Relaxed surfaces of Ta2HfC3 (C2/m)

Miller indices refer to the conventional cell with roughly a = 5.5 Å, b = 9.6 Å, c = 5.5 Å, beta = 109.5°. A slab's termination, or an adsorbate's site, needn't be the most stable one. Unless it was free, the lattice is the bulk crystal's, which may come from another functional.

A (10-1) slab (30 C, 10 Hf and 20 Ta atoms), relaxed in r2SCAN:
60
Lattice="6.3873 0 0 0 9.5692 0 0 0 24.0775" pbc="T T F"
C 1.626 1.566 7.492
C 4.765 1.564 7.493
C 1.655 4.785 7.5
C 4.732 4.785 7.527
C 1.626 8.003 7.492
C 4.765 8.005 7.493
Hf 0 3.174 7.566
Hf 0 6.395 7.566
Ta 3.192 0 7.696
Ta 6.367 0 7.688
Ta 3.196 3.18 7.67
Ta 3.196 6.389 7.67
C 3.199 3.211 9.738
C 3.199 6.359 9.738
C 3.227 0 9.771
C 6.345 0 9.786
Hf 1.572 1.601 9.834
Ta 4.81 1.626 9.808
C 6.369 3.206 9.765
Ta 1.549 4.785 9.818
Ta 4.82 4.785 9.839
C 6.369 6.363 9.765
Ta 4.81 7.943 9.808
Hf 1.572 7.968 9.834
Ta 3.184 0 12.039
Ta 6.378 0 12.039
C 4.789 1.579 12.013
Hf 3.184 3.186 12.039
Ta 6.378 3.173 12.039
C 4.82 4.785 12.021
Hf 3.184 6.384 12.039
Ta 6.378 6.396 12.039
C 4.789 7.99 12.013
C 1.579 1.579 12.065
C 1.548 4.785 12.056
C 1.579 7.99 12.065
Hf 4.795 1.601 14.243
Ta 1.548 4.785 14.238
Hf 4.795 7.968 14.243
C 0.023 0 14.291
C 3.141 0 14.307
Ta 1.558 1.626 14.269
C 3.168 3.211 14.339
C 6.387 3.206 14.313
Ta 4.818 4.785 14.259
C 3.168 6.359 14.339
C 6.387 6.363 14.313
Ta 1.558 7.943 14.269
Ta 0.001 0 16.389
Ta 3.175 0 16.382
Ta 3.172 3.18 16.407
Ta 3.172 6.389 16.407
Hf 6.367 3.174 16.511
Hf 6.367 6.395 16.511
C 1.603 1.564 16.584
C 4.741 1.566 16.586
C 1.636 4.785 16.551
C 4.713 4.785 16.578
C 1.603 8.005 16.584
C 4.741 8.003 16.586

A (131) slab (30 C, 10 Hf and 20 Ta atoms), relaxed in r2SCAN:
60
Lattice="7.1405 0 0 2.8695 8.5645 0 0 0 24.0902" pbc="T T F"
C 2.903 1.446 7.497
C 5.676 2.865 7.495
C 8.581 4.32 7.518
C 4.278 5.672 7.493
C 7.196 7.122 7.536
C 9.957 8.536 7.528
Hf 7.851 2.15 7.566
Hf 5.012 7.839 7.577
Ta 4.998 0.707 7.685
Ta 3.577 3.575 7.697
Ta 6.45 4.993 7.704
Ta 9.279 6.419 7.69
C 5.002 0.689 9.75
C 9.26 6.431 9.74
Ta 0.071 0.041 9.845
Ta 2.824 1.422 9.838
C 0.74 2.138 9.779
Hf 5.733 2.842 9.84
C 3.556 3.556 9.773
Ta 1.424 4.219 9.826
C 6.463 5.005 9.78
Hf 4.302 5.723 9.847
Ta 7.104 7.16 9.844
C 5.017 7.867 9.771
C 0.022 0.013 12.049
Hf 5.001 0.713 12.04
C 2.84 1.431 12.013
Ta 3.58 3.571 12.045
C 1.438 4.268 12.017
Ta 6.458 4.996 11.996
C 7.137 7.129 12.041
Ta 5.014 7.853 12.045
Ta 7.841 2.146 12.094
C 5.721 2.874 12.073
C 4.319 5.711 12.078
Hf 2.158 6.428 12.05
Hf 2.857 1.419 14.244
Ta 7.088 7.101 14.245
Ta 2.925 8.546 14.247
C 7.836 2.137 14.31
Ta 5.735 2.922 14.264
C 3.603 3.586 14.318
Hf 8.566 4.3 14.25
C 6.419 5.003 14.311
Ta 4.335 5.72 14.253
C 9.298 6.453 14.341
C 5.011 7.839 14.319
C 5.039 0.71 14.35
Ta 5.021 0.723 16.4
Ta 7.849 2.149 16.386
Ta 3.582 3.567 16.393
Ta 2.161 6.435 16.405
Hf 6.449 4.992 16.524
Hf 5.016 7.867 16.514
C 7.104 0.02 16.554
C 2.881 1.47 16.598
C 5.718 2.822 16.572
C 1.483 4.276 16.595
C 4.256 5.695 16.593
C 7.213 7.17 16.562
